Relaxed structures from a DFT study of acetylacetone (enol) adsorbed on GaN(0001), with NH2 on three in four of the top Ga atoms and NH3 on the rest

They can include metastable forms and reference structures, such as a clean host or a free molecule. Learned potentials proposed many of the starting structures, and made any amorphous part.

A slab (C5Ga48H44N60O2), relaxed in r2SCAN+rVV10 with the first 57 atoms held:
159
Lattice="11.0056 0 0 -5.5028 9.5311 0 0 0 33" pbc="T T F"
H 1.828 0.011 5
H -0.904 1.588 5
H 1.828 3.165 5
H 7.331 3.188 5
H 4.598 4.766 5
H 7.33 6.342 5
H 1.827 6.365 5
H -0.904 7.942 5
H 1.828 9.52 5
N 7.339 0.003 6.02
N 4.586 1.588 5.954
N 10.085 1.588 6.02
N 1.836 3.18 6.02
N 7.339 3.174 6.02
N -0.917 4.766 5.954
N 4.582 4.766 6.02
N -3.667 6.357 6.02
N 1.836 6.351 6.02
N -0.921 7.942 6.02
N 4.586 7.943 5.954
N -3.667 9.528 6.02
Ga 3.708 0.068 6.603
Ga 0.917 1.588 6.64
Ga 6.341 1.589 6.604
Ga 3.708 3.109 6.603
Ga -1.795 3.245 6.604
Ga 0.839 4.766 6.603
Ga 6.42 4.766 6.64
Ga -1.795 6.286 6.603
Ga 3.708 6.422 6.603
Ga 0.917 7.943 6.64
Ga 6.342 7.943 6.603
Ga 3.708 9.463 6.604
N 3.668 0 8.56
N 9.171 0 8.56
N 0.917 1.589 8.56
N 6.42 1.589 8.56
N -1.834 3.177 8.56
N 3.668 3.177 8.56
N 0.917 4.766 8.56
N 6.42 4.766 8.56
N -1.834 6.354 8.56
N 3.668 6.354 8.56
N -4.586 7.943 8.56
N 0.917 7.943 8.56
Ga 1.834 0 9.198
Ga 7.337 0 9.198
Ga -0.917 1.589 9.198
Ga 4.586 1.589 9.198
Ga 1.834 3.177 9.198
Ga 7.337 3.177 9.198
Ga -0.917 4.766 9.198
Ga 4.586 4.766 9.198
Ga -3.668 6.354 9.198
Ga 1.834 6.354 9.198
Ga -0.917 7.943 9.198
Ga 4.586 7.943 9.198
N 1.835 0.003 11.144
N -0.913 1.585 11.138
N 4.587 1.588 11.145
N 1.831 3.173 11.136
N 7.337 3.183 11.138
N -0.919 4.765 11.146
N 4.593 4.765 11.137
N 1.833 6.359 11.137
N 7.334 6.353 11.144
N -0.914 7.939 11.143
N 4.587 7.944 11.147
N 1.831 9.529 11.137
Ga 9.165 0.003 11.784
Ga 0.916 1.589 11.801
Ga 6.428 1.593 11.782
Ga 3.665 3.182 11.777
Ga 9.171 3.169 11.784
Ga 0.923 4.767 11.778
Ga 6.422 4.766 11.806
Ga 3.668 6.349 11.779
Ga -1.84 6.355 11.79
Ga -4.582 7.945 11.792
Ga 0.918 7.944 11.801
Ga -1.832 9.527 11.785
N 9.157 0.002 13.728
N 0.915 1.589 13.739
N 6.432 1.599 13.724
N 3.662 3.185 13.716
N 9.175 3.162 13.726
N 0.926 4.767 13.717
N 6.423 4.767 13.746
N -1.845 6.349 13.743
N 3.668 6.345 13.718
N 0.919 7.944 13.739
N -4.584 7.952 13.746
N -1.823 9.526 13.735
Ga 4.592 1.601 14.283
Ga -0.909 4.755 14.29
Ga 4.574 7.94 14.295
Ga 1.845 0.016 14.392
Ga 7.323 0.002 14.4
Ga 10.094 1.574 14.4
Ga 1.831 3.179 14.391
Ga 7.346 3.188 14.4
Ga 4.587 4.761 14.397
Ga 1.839 6.355 14.39
Ga 7.322 6.357 14.413
Ga -0.909 7.928 14.392
N 7.178 0.07 16.318
N 1.994 0.159 16.29
N 10.106 1.416 16.316
N 4.639 1.687 16.278
N 1.738 3.189 16.307
N 7.48 3.258 16.315
N -0.865 4.65 16.285
N 4.608 4.665 16.311
N 1.879 6.431 16.306
N 7.13 6.378 16.311
N -0.848 7.739 16.289
N 4.464 7.942 16.289
H 4.678 2.691 16.541
H -0.017 4.112 16.546
H 0.961 6.82 16.544
H 3.569 7.487 16.549
H 5.483 1.178 16.589
H 3.783 1.263 16.646
H 1.851 2.207 16.574
H -1.728 4.166 16.589
H 5.407 5.24 16.593
H 4.489 8.928 16.601
H 8.047 0.429 16.707
H -0.059 1.862 16.674
H 9.356 1.982 16.705
H 7.357 2.322 16.695
H 2.568 3.634 16.69
H 6.686 3.77 16.689
H 3.813 5.168 16.696
H 1.847 5.491 16.693
H -0.809 5.588 16.685
H -1.736 7.445 16.68
H 5.241 7.41 16.687
H 1.633 8.65 16.675
H -2.85 9.011 16.653
H 1.127 0.033 16.801
H 7.633 5.667 16.829
H -3.698 7.269 16.758
H -0.535 8.553 16.806
H 0.6 7.131 18.766
H 0.635 1.086 19.026
H 2.237 1.873 19.097
H -2.933 7.163 19.147
O -3.97 8.265 19.109
O -1.969 6.813 19.231
C -3.25 9.264 19.36
C 1.611 1.08 19.508
C -1.248 7.891 19.466
C -1.838 9.132 19.534
C 0.204 7.646 19.645
H 4.273 0.472 19.734
H 0.751 8.573 19.794
H 0.361 6.987 20.502
H 1.471 1.288 20.574

A slab (C5Ga48H44N60O2), relaxed in r2SCAN+rVV10 with the first 57 atoms held:
159
Lattice="11.0056 0 0 -5.5028 9.5311 0 0 0 33" pbc="T T F"
H 1.828 0.011 5
H -0.904 1.588 5
H 1.828 3.165 5
H 7.331 3.188 5
H 4.598 4.766 5
H 7.33 6.342 5
H 1.827 6.365 5
H -0.904 7.942 5
H 1.828 9.52 5
N 7.339 0.003 6.02
N 4.586 1.588 5.954
N 10.085 1.588 6.02
N 1.836 3.18 6.02
N 7.339 3.174 6.02
N -0.917 4.766 5.954
N 4.582 4.766 6.02
N -3.667 6.357 6.02
N 1.836 6.351 6.02
N -0.921 7.942 6.02
N 4.586 7.943 5.954
N -3.667 9.528 6.02
Ga 3.708 0.068 6.603
Ga 0.917 1.588 6.64
Ga 6.341 1.589 6.604
Ga 3.708 3.109 6.603
Ga -1.795 3.245 6.604
Ga 0.839 4.766 6.603
Ga 6.42 4.766 6.64
Ga -1.795 6.286 6.603
Ga 3.708 6.422 6.603
Ga 0.917 7.943 6.64
Ga 6.342 7.943 6.603
Ga 3.708 9.463 6.604
N 3.668 0 8.56
N 9.171 0 8.56
N 0.917 1.589 8.56
N 6.42 1.589 8.56
N -1.834 3.177 8.56
N 3.668 3.177 8.56
N 0.917 4.766 8.56
N 6.42 4.766 8.56
N -1.834 6.354 8.56
N 3.668 6.354 8.56
N -4.586 7.943 8.56
N 0.917 7.943 8.56
Ga 1.834 0 9.198
Ga 7.337 0 9.198
Ga -0.917 1.589 9.198
Ga 4.586 1.589 9.198
Ga 1.834 3.177 9.198
Ga 7.337 3.177 9.198
Ga -0.917 4.766 9.198
Ga 4.586 4.766 9.198
Ga -3.668 6.354 9.198
Ga 1.834 6.354 9.198
Ga -0.917 7.943 9.198
Ga 4.586 7.943 9.198
N 1.835 0.004 11.145
N -0.911 1.586 11.138
N 4.586 1.586 11.146
N 1.829 3.171 11.136
N 7.338 3.183 11.137
N -0.919 4.766 11.147
N 4.592 4.765 11.136
N 1.831 6.359 11.136
N 7.334 6.354 11.144
N -0.916 7.939 11.144
N 4.588 7.945 11.146
N 1.83 9.528 11.137
Ga 9.165 0.005 11.781
Ga 0.917 1.587 11.808
Ga 6.428 1.593 11.779
Ga 3.663 3.182 11.775
Ga 9.172 3.169 11.783
Ga 0.923 4.766 11.778
Ga 6.422 4.766 11.803
Ga 3.666 6.349 11.775
Ga -1.84 6.356 11.792
Ga -4.581 7.947 11.793
Ga 0.916 7.943 11.802
Ga -1.834 9.525 11.791
N 9.156 0.006 13.722
N 0.919 1.585 13.749
N 6.432 1.601 13.719
N 3.66 3.185 13.712
N 9.175 3.161 13.725
N 0.928 4.767 13.717
N 6.423 4.766 13.742
N -1.846 6.349 13.745
N 3.665 6.346 13.713
N 0.916 7.943 13.74
N -4.583 7.954 13.747
N -1.826 9.522 13.744
Ga 4.591 1.601 14.278
Ga -0.908 4.754 14.286
Ga 4.571 7.942 14.283
Ga 1.848 0.011 14.416
Ga 7.322 0.004 14.392
Ga 10.094 1.575 14.4
Ga 1.833 3.179 14.4
Ga 7.347 3.187 14.4
Ga 4.584 4.761 14.384
Ga 1.839 6.356 14.391
Ga 7.319 6.355 14.405
Ga -0.909 7.926 14.406
N 7.176 0.075 16.305
N 1.976 0.164 16.316
N 10.088 1.42 16.317
N 4.646 1.701 16.259
N 1.726 3.196 16.311
N 7.469 3.279 16.318
N -0.854 4.662 16.279
N 4.633 4.687 16.297
N 1.896 6.438 16.306
N 7.114 6.409 16.311
N -0.854 7.722 16.305
N 4.459 7.95 16.277
H 4.691 2.703 16.523
H -0.006 4.117 16.538
H 5.412 5.304 16.546
H 3.567 7.485 16.537
H 5.487 1.191 16.577
H 1.833 2.217 16.591
H -1.72 4.193 16.591
H 0.985 6.827 16.568
H 4.479 8.939 16.581
H 8.039 0.442 16.697
H 3.797 1.29 16.65
H -0.083 1.868 16.686
H 9.333 1.988 16.694
H 7.346 2.35 16.715
H 2.535 3.643 16.732
H 6.658 3.785 16.663
H 3.822 5.152 16.694
H 1.873 5.502 16.701
H -0.78 5.612 16.651
H -3.653 7.316 16.695
H 5.249 7.422 16.654
H -1.757 7.458 16.682
H 1.636 8.655 16.661
H 1.11 0.103 16.838
H 7.625 5.703 16.829
H -0.549 8.531 16.834
H -2.846 9.092 16.762
H 5.408 4.614 18.766
H 0.672 7.777 18.803
O 4.371 0.039 19.032
H 3.835 1.47 19.12
O 3.953 2.48 19.244
C 5.584 0.237 19.299
H 2.033 8.845 19.254
C 6.092 1.555 19.499
C 5.242 2.636 19.465
C 0.993 8.589 19.455
H 7.145 1.71 19.688
C 5.672 4.042 19.66
H 6.743 4.112 19.836
H 5.13 4.481 20.5
H 0.923 8.235 20.488

A slab (C5Ga48H44N60O2), relaxed in r2SCAN+rVV10 with the first 57 atoms held:
159
Lattice="11.0056 0 0 -5.5028 9.5311 0 0 0 33" pbc="T T F"
H 1.828 0.011 5
H -0.904 1.588 5
H 1.828 3.165 5
H 7.331 3.188 5
H 4.598 4.766 5
H 7.33 6.342 5
H 1.827 6.365 5
H -0.904 7.942 5
H 1.828 9.52 5
N 7.339 0.003 6.02
N 4.586 1.588 5.954
N 10.085 1.588 6.02
N 1.836 3.18 6.02
N 7.339 3.174 6.02
N -0.917 4.766 5.954
N 4.582 4.766 6.02
N -3.667 6.357 6.02
N 1.836 6.351 6.02
N -0.921 7.942 6.02
N 4.586 7.943 5.954
N -3.667 9.528 6.02
Ga 3.708 0.068 6.603
Ga 0.917 1.588 6.64
Ga 6.341 1.589 6.604
Ga 3.708 3.109 6.603
Ga -1.795 3.245 6.604
Ga 0.839 4.766 6.603
Ga 6.42 4.766 6.64
Ga -1.795 6.286 6.603
Ga 3.708 6.422 6.603
Ga 0.917 7.943 6.64
Ga 6.342 7.943 6.603
Ga 3.708 9.463 6.604
N 3.668 0 8.56
N 9.171 0 8.56
N 0.917 1.589 8.56
N 6.42 1.589 8.56
N -1.834 3.177 8.56
N 3.668 3.177 8.56
N 0.917 4.766 8.56
N 6.42 4.766 8.56
N -1.834 6.354 8.56
N 3.668 6.354 8.56
N -4.586 7.943 8.56
N 0.917 7.943 8.56
Ga 1.834 0 9.198
Ga 7.337 0 9.198
Ga -0.917 1.589 9.198
Ga 4.586 1.589 9.198
Ga 1.834 3.177 9.198
Ga 7.337 3.177 9.198
Ga -0.917 4.766 9.198
Ga 4.586 4.766 9.198
Ga -3.668 6.354 9.198
Ga 1.834 6.354 9.198
Ga -0.917 7.943 9.198
Ga 4.586 7.943 9.198
N 1.835 0.004 11.144
N -0.911 1.585 11.139
N 4.586 1.587 11.147
N 1.83 3.171 11.137
N 7.337 3.182 11.137
N -0.918 4.766 11.145
N 4.591 4.765 11.136
N 1.833 6.36 11.137
N 7.333 6.354 11.143
N -0.914 7.942 11.143
N 4.587 7.945 11.146
N 1.831 9.529 11.138
Ga 9.166 0.004 11.784
Ga 0.918 1.587 11.807
Ga 6.427 1.592 11.781
Ga 3.664 3.182 11.778
Ga 9.172 3.168 11.78
Ga 0.924 4.766 11.777
Ga 6.421 4.765 11.8
Ga 3.667 6.35 11.778
Ga -1.838 6.356 11.786
Ga -4.581 7.948 11.792
Ga 0.918 7.944 11.803
Ga -1.834 9.526 11.791
N 9.158 0.004 13.727
N 0.919 1.585 13.748
N 6.431 1.598 13.723
N 3.662 3.185 13.718
N 9.175 3.162 13.721
N 0.928 4.767 13.715
N 6.422 4.765 13.738
N 3.667 6.347 13.717
N -1.842 6.351 13.735
N 0.917 7.944 13.741
N -4.582 7.956 13.744
N -1.827 9.525 13.744
Ga 4.591 1.6 14.283
Ga -0.91 4.755 14.279
Ga 4.576 7.941 14.293
Ga 1.847 0.011 14.418
Ga 7.324 0.002 14.4
Ga -0.911 1.577 14.4
Ga 1.831 3.18 14.397
Ga 7.346 3.188 14.395
Ga 4.587 4.762 14.39
Ga 1.839 6.356 14.391
Ga 7.324 6.355 14.394
Ga -0.911 7.927 14.4
N 7.186 0.077 16.316
N 1.965 0.174 16.319
N 10.094 1.439 16.316
N 4.635 1.69 16.278
N 1.735 3.213 16.312
N 7.472 3.268 16.312
N -0.866 4.682 16.274
N 4.619 4.692 16.308
N 1.893 6.435 16.306
N 7.129 6.39 16.285
N -0.845 7.746 16.299
N 4.468 7.949 16.287
H 4.681 2.692 16.541
H -0.016 4.15 16.544
H 5.475 1.177 16.592
H 3.776 1.274 16.646
H 1.842 2.236 16.6
H -1.728 4.209 16.591
H 5.415 5.288 16.562
H -0.805 5.641 16.628
H 0.987 6.831 16.571
H 3.576 7.49 16.551
H 4.487 8.935 16.596
H 8.049 0.456 16.699
H -0.082 1.898 16.681
H 9.333 2.002 16.689
H 7.334 2.338 16.698
H 2.565 3.659 16.694
H 6.679 3.794 16.669
H 3.822 5.201 16.683
H 1.861 5.498 16.699
H -3.66 7.288 16.7
H 5.249 7.42 16.68
H -1.744 7.552 16.721
H 1.665 8.659 16.681
H 1.081 0.151 16.816
H 7.636 5.684 16.807
H -0.453 8.542 16.791
H -2.912 9.06 16.784
H 5.224 4.198 18.701
H -0.106 7.022 18.773
O -2.592 7.619 19.127
H -4.067 7.271 19.211
O 6.154 6.615 19.321
H -0.246 5.351 19.392
C -2.086 6.49 19.361
C -2.901 5.333 19.52
C 6.731 5.446 19.49
C -0.596 6.377 19.501
C 5.798 4.303 19.63
H -2.45 4.363 19.674
H 6.328 3.376 19.833
H 5.082 4.505 20.429
H -0.318 6.731 20.498

A slab (C5Ga48H44N60O2), relaxed in r2SCAN+rVV10 with the first 57 atoms held:
159
Lattice="11.0056 0 0 -5.5028 9.5311 0 0 0 33" pbc="T T F"
H 1.828 0.011 5
H -0.904 1.588 5
H 1.828 3.165 5
H 7.331 3.188 5
H 4.598 4.766 5
H 7.33 6.342 5
H 1.827 6.365 5
H -0.904 7.942 5
H 1.828 9.52 5
N 7.339 0.003 6.02
N 4.586 1.588 5.954
N 10.085 1.588 6.02
N 1.836 3.18 6.02
N 7.339 3.174 6.02
N -0.917 4.766 5.954
N 4.582 4.766 6.02
N -3.667 6.357 6.02
N 1.836 6.351 6.02
N -0.921 7.942 6.02
N 4.586 7.943 5.954
N -3.667 9.528 6.02
Ga 3.708 0.068 6.603
Ga 0.917 1.588 6.64
Ga 6.341 1.589 6.604
Ga 3.708 3.109 6.603
Ga -1.795 3.245 6.604
Ga 0.839 4.766 6.603
Ga 6.42 4.766 6.64
Ga -1.795 6.286 6.603
Ga 3.708 6.422 6.603
Ga 0.917 7.943 6.64
Ga 6.342 7.943 6.603
Ga 3.708 9.463 6.604
N 3.668 0 8.56
N 9.171 0 8.56
N 0.917 1.589 8.56
N 6.42 1.589 8.56
N -1.834 3.177 8.56
N 3.668 3.177 8.56
N 0.917 4.766 8.56
N 6.42 4.766 8.56
N -1.834 6.354 8.56
N 3.668 6.354 8.56
N -4.586 7.943 8.56
N 0.917 7.943 8.56
Ga 1.834 0 9.198
Ga 7.337 0 9.198
Ga -0.917 1.589 9.198
Ga 4.586 1.589 9.198
Ga 1.834 3.177 9.198
Ga 7.337 3.177 9.198
Ga -0.917 4.766 9.198
Ga 4.586 4.766 9.198
Ga -3.668 6.354 9.198
Ga 1.834 6.354 9.198
Ga -0.917 7.943 9.198
Ga 4.586 7.943 9.198
N 1.837 0.004 11.143
N -0.913 1.587 11.137
N 4.587 1.588 11.146
N 1.831 3.174 11.137
N 7.337 3.183 11.138
N -0.918 4.767 11.147
N 4.593 4.765 11.136
N 1.831 6.361 11.137
N 7.335 6.352 11.143
N -0.914 7.94 11.143
N 4.587 7.944 11.146
N 1.829 9.528 11.138
Ga 9.164 0.005 11.779
Ga 0.916 1.589 11.8
Ga 6.428 1.593 11.782
Ga 3.665 3.183 11.778
Ga 9.171 3.17 11.782
Ga 0.924 4.768 11.78
Ga 6.421 4.766 11.805
Ga 3.666 6.347 11.777
Ga -1.838 6.357 11.792
Ga -4.579 7.945 11.786
Ga 0.916 7.944 11.807
Ga -1.831 9.525 11.79
N 9.157 0.006 13.72
N 0.916 1.59 13.739
N 6.433 1.599 13.723
N 3.662 3.185 13.717
N 9.175 3.164 13.724
N 0.928 4.77 13.72
N 6.422 4.767 13.744
N 3.666 6.344 13.715
N -1.843 6.352 13.745
N 0.914 7.944 13.748
N -4.58 7.953 13.736
N -1.823 9.523 13.742
Ga 4.592 1.601 14.282
Ga -0.909 4.756 14.287
Ga 4.577 7.942 14.272
Ga 1.845 0.016 14.392
Ga 7.325 0.003 14.398
Ga 10.093 1.576 14.396
Ga 1.831 3.18 14.394
Ga 7.346 3.189 14.4
Ga 4.587 4.763 14.398
Ga 1.841 6.358 14.397
Ga 7.322 6.358 14.408
Ga -0.913 7.927 14.415
N 7.2 0.07 16.317
N 1.972 0.167 16.291
N 10.091 1.421 16.312
N 4.641 1.686 16.276
N 1.736 3.183 16.311
N 7.474 3.26 16.316
N -0.859 4.668 16.281
N 4.618 4.658 16.311
N 1.905 6.437 16.316
N 7.125 6.383 16.303
N -0.837 7.745 16.316
N 4.483 7.933 16.257
H 4.681 2.69 16.54
H -0.013 4.128 16.546
H 3.591 7.468 16.515
H 5.482 1.176 16.59
H 3.783 1.262 16.638
H 1.85 2.197 16.567
H -1.724 4.194 16.592
H 5.407 5.239 16.605
H 0.995 6.819 16.589
H 5.269 7.392 16.629
H 4.505 8.916 16.577
H 8.073 0.439 16.688
H -0.071 1.852 16.681
H 9.347 2.001 16.692
H 7.364 2.321 16.691
H 2.566 3.624 16.699
H 6.665 3.753 16.684
H 3.82 5.141 16.714
H 1.89 5.498 16.706
H -0.796 5.618 16.653
H 1.678 8.648 16.671
H -2.888 9.023 16.686
H 1.09 0.068 16.783
H 7.594 5.636 16.803
H -3.617 7.251 16.752
H -1.709 7.519 16.777
H -0.422 8.523 16.817
H 3.058 7.783 18.775
H 2.344 1.606 19.012
H 3.72 0.47 19.136
H 6.484 7.096 19.108
O -3.225 7.948 19.09
O 5.473 6.999 19.201
C -3.699 9.083 19.348
C 5.034 8.221 19.421
C 2.731 0.72 19.516
C -5.105 9.286 19.5
C 3.561 8.329 19.577
H 3.236 9.368 19.578
H 0.009 0.747 19.675
H 3.26 7.859 20.517
H 2.816 0.958 20.58

A slab (C5Ga48H44N60O2), relaxed in r2SCAN+rVV10 with the first 57 atoms held:
159
Lattice="11.0056 0 0 -5.5028 9.5311 0 0 0 33" pbc="T T F"
H 1.828 0.011 5
H -0.904 1.588 5
H 1.828 3.165 5
H 7.331 3.188 5
H 4.598 4.766 5
H 7.33 6.342 5
H 1.827 6.365 5
H -0.904 7.942 5
H 1.828 9.52 5
N 7.339 0.003 6.02
N 4.586 1.588 5.954
N 10.085 1.588 6.02
N 1.836 3.18 6.02
N 7.339 3.174 6.02
N -0.917 4.766 5.954
N 4.582 4.766 6.02
N -3.667 6.357 6.02
N 1.836 6.351 6.02
N -0.921 7.942 6.02
N 4.586 7.943 5.954
N -3.667 9.528 6.02
Ga 3.708 0.068 6.603
Ga 0.917 1.588 6.64
Ga 6.341 1.589 6.604
Ga 3.708 3.109 6.603
Ga -1.795 3.245 6.604
Ga 0.839 4.766 6.603
Ga 6.42 4.766 6.64
Ga -1.795 6.286 6.603
Ga 3.708 6.422 6.603
Ga 0.917 7.943 6.64
Ga 6.342 7.943 6.603
Ga 3.708 9.463 6.604
N 3.668 0 8.56
N 9.171 0 8.56
N 0.917 1.589 8.56
N 6.42 1.589 8.56
N -1.834 3.177 8.56
N 3.668 3.177 8.56
N 0.917 4.766 8.56
N 6.42 4.766 8.56
N -1.834 6.354 8.56
N 3.668 6.354 8.56
N -4.586 7.943 8.56
N 0.917 7.943 8.56
Ga 1.834 0 9.198
Ga 7.337 0 9.198
Ga -0.917 1.589 9.198
Ga 4.586 1.589 9.198
Ga 1.834 3.177 9.198
Ga 7.337 3.177 9.198
Ga -0.917 4.766 9.198
Ga 4.586 4.766 9.198
Ga -3.668 6.354 9.198
Ga 1.834 6.354 9.198
Ga -0.917 7.943 9.198
Ga 4.586 7.943 9.198
N 4.588 1.586 11.144
N 10.09 1.583 11.144
N 1.833 3.173 11.132
N 7.333 3.183 11.137
N -0.919 4.771 11.141
N 4.592 4.767 11.137
N 1.834 6.362 11.138
N 7.33 6.355 11.143
N -0.912 7.942 11.141
N 4.586 7.944 11.15
N -3.668 9.528 11.143
N 1.833 9.527 11.143
Ga 0.924 1.586 11.785
Ga 6.426 1.59 11.786
Ga 3.669 3.181 11.776
Ga 9.166 3.179 11.766
Ga 0.925 4.767 11.769
Ga 6.42 4.768 11.808
Ga 3.669 6.349 11.79
Ga -1.843 6.363 11.785
Ga -4.587 7.943 11.804
Ga 0.916 7.944 11.809
Ga -1.833 9.525 11.79
Ga 3.662 9.525 11.792
N 0.922 1.589 13.723
N 6.431 1.595 13.727
N -1.835 3.177 13.711
N 3.663 3.181 13.711
N 0.925 4.763 13.704
N 6.425 4.767 13.745
N 3.667 6.346 13.728
N -1.848 6.359 13.728
N 0.916 7.946 13.749
N -1.829 9.524 13.737
N 9.163 0 13.758
N 6.413 7.95 13.756
Ga -0.907 1.588 14.293
Ga 4.587 1.595 14.295
Ga -0.911 4.774 14.265
Ga 1.841 0.009 14.408
Ga 7.318 0.003 14.431
Ga 1.838 3.182 14.381
Ga 7.335 3.186 14.394
Ga 4.587 4.756 14.402
Ga 1.832 6.351 14.385
Ga 7.325 6.363 14.427
Ga -0.915 7.932 14.409
Ga 4.577 7.935 14.355
N 7.126 0.032 16.326
N 1.968 0.196 16.288
N 4.626 1.667 16.279
N -0.9 1.812 16.271
N 1.688 3.137 16.291
N 7.527 3.177 16.31
N 4.637 4.58 16.305
N -0.846 4.799 16.265
N 7.173 6.316 16.307
N 1.88 6.38 16.293
N -0.902 7.712 16.307
N 4.45 7.735 16.319
H 1.857 2.151 16.536
H -0.043 2.32 16.53
H 9.297 2.415 16.49
H 4.693 2.675 16.54
H -0.79 5.793 16.548
H 3.541 7.249 16.485
H 5.451 1.125 16.591
H 3.758 1.271 16.648
H 0.003 4.298 16.567
H -1.686 4.353 16.646
H 5.447 5.131 16.601
H 1.005 6.788 16.619
H 5.202 7.108 16.614
H -2.849 9.072 16.646
H 7.288 2.256 16.67
H 6.826 3.78 16.729
H 1.878 5.446 16.687
H -1.831 7.523 16.673
H 1.593 8.604 16.659
H 2.451 3.625 16.75
H 3.855 5.046 16.753
H 7.677 5.606 16.818
H -0.499 8.475 16.838
H -4.356 9.508 16.849
H 7.906 0.397 16.872
H 10.01 1.02 16.935
H -3.852 7.148 16.891
H 4.475 8.509 17.005
O 9.424 0.129 18.233
O -4.615 8.206 18.438
C 9.708 0.389 19.448
H 8.564 2.182 19.645
C -4.639 8.664 19.6
H -2.556 8.687 20.069
C 5.343 9.492 20.131
H 7.728 0.728 20.163
C 8.695 1.237 20.181
C -3.481 8.306 20.51
H -3.388 7.219 20.555
H -0.059 0.272 21.162
H 8.974 1.445 21.212
H -3.582 8.702 21.519
